Relaxed structures from a DFT study of the aqueous cleavage of the Ge-H bond of GeH(GeH3)(OH)-H (a cluster model of germanium) by F⁻; 3 further explicit waters

They can include metastable forms and fragments. Learned potentials proposed many of the starting structures.

The reactants' complex (1 F, 2 Ge, 12 H and 4 O atoms, charge -1, singlet), relaxed in B3LYP-D4 in a continuum of water:
19
pbc="F F F"
O 1.671 -0.908 0.034
Ge 1.814 0.74 0.808
Ge -0.005 2.181 0.055
H 3.198 1.229 0.337
F -0.629 -1.953 0.593
O -1.774 -1.114 -1.563
O -1.41 -0.579 2.654
O 0.81 -0.669 -2.615
H 0.8 -1.339 0.277
H 1.817 0.537 2.339
H -1.373 1.56 0.394
H 0.094 3.552 0.757
H 0.072 2.403 -1.467
H -1.377 -1.473 -0.716
H -2.248 -1.86 -1.958
H -1.45 0.336 2.341
H -1.114 -1.1 1.856
H -0.138 -0.805 -2.394
H 1.241 -0.734 -1.732

The products' complex (1 F, 2 Ge, 12 H and 4 O atoms, charge -1, singlet), relaxed in B3LYP-D4 in a continuum of water:
19
pbc="F F F"
O -0.419 0.204 -2.209
Ge 0.519 -0.749 -0.932
Ge 1.516 0.476 0.92
H 1.557 -2.938 2.105
F 2.143 -0.234 -2.01
O -1.13 -1.125 0.017
O -2.203 0.937 1.313
O -1.624 2.412 -1.018
H 0.23 0.508 -2.864
H 0.795 -2.215 -1.325
H 1.581 1.976 0.558
H 0.723 0.334 2.237
H 2.959 -0.008 1.173
H -1.82 0.135 0.849
H -1.76 -1.612 -0.536
H -1.192 1.663 -1.491
H -1.569 1.131 2.02
H 1.555 -2.91 1.344
H -1.861 2.016 -0.151

An intermediate (1 F, 2 Ge, 12 H and 4 O atoms, charge -1, singlet), relaxed in B3LYP-D4 in a continuum of water:
19
pbc="F F F"
O -1.157 0.323 -0.574
Ge -0.424 -1.497 -0.841
Ge -1.057 -2.388 1.333
H 1.024 -1.009 -1.066
F 0.293 -3.401 -1.215
O 0.212 2.021 -2.041
O 0.133 1.29 1.871
O 1.838 2.54 0.092
H -0.853 0.654 0.294
H -1.312 -1.686 -2.085
H 0.194 -2.845 2.119
H -1.81 -1.367 2.219
H -1.969 -3.628 1.181
H 1.298 2.412 -0.731
H -0.345 1.345 -1.533
H 0.672 1.507 -2.722
H 0.798 1.743 1.298
H 1.886 3.5 0.218
H 0.577 0.486 2.181

An intermediate (1 F, 2 Ge, 12 H and 4 O atoms, charge -1, singlet), relaxed in B3LYP-D4 in a continuum of water:
19
pbc="F F F"
O 1.256 -1.143 -0.157
Ge 1.464 -0.018 1.222
Ge -0.027 1.911 1.187
H -1.104 -1.373 -0.65
F 0.923 -1.029 2.644
O -1.293 0.538 -2.225
O -1.689 -1.938 1.775
O 1.499 0.394 -2.56
H 0.257 -1.256 -0.381
H 2.978 0.109 1.449
H 0.247 2.7 -0.102
H -1.477 1.412 1.224
H 0.278 2.779 2.419
H -1.837 0.229 -2.965
H -1.258 -0.248 -1.589
H -1.487 -1.724 0.82
H -0.863 -1.706 2.234
H 0.525 0.527 -2.581
H 1.608 -0.166 -1.763
